Relaxed crystal structures

SrBrCl (Pnma), relaxed in r2SCAN+rVV10:
{"group": "Pnma", "cell": {"a": 7.622, "b": 4.739, "c": 9.692}, "sites": [["Sr", "4c", 0.2275, 0.25, 0.0914], ["Br", "4c", 0.1395, 0.25, 0.4052], ["Cl", "4c", 0.4971, 0.25, 0.6498]]}

SrI2 (Pnma), relaxed in r2SCAN+rVV10:
{"group": "Pnma", "cell": {"a": 8.615, "b": 5.15, "c": 10.325}, "sites": [["Sr", "4c", 0.2446, 0.25, 0.1114], ["I", "4c", 0.1431, 0.25, 0.4246], ["I", "4c", 0.5181, 0.25, 0.6635]]}

SrI2 (Pnma), relaxed in r2SCAN+rVV10:
{"group": "Pnma", "cell": {"a": 16.158, "b": 4.782, "c": 7.133}, "sites": [["Sr", "4c", 0.1271, 0.25, 0.0049], ["I", "4c", 0.8003, 0.25, 0.2608], ["I", "4c", 0.958, 0.25, 0.747]]}
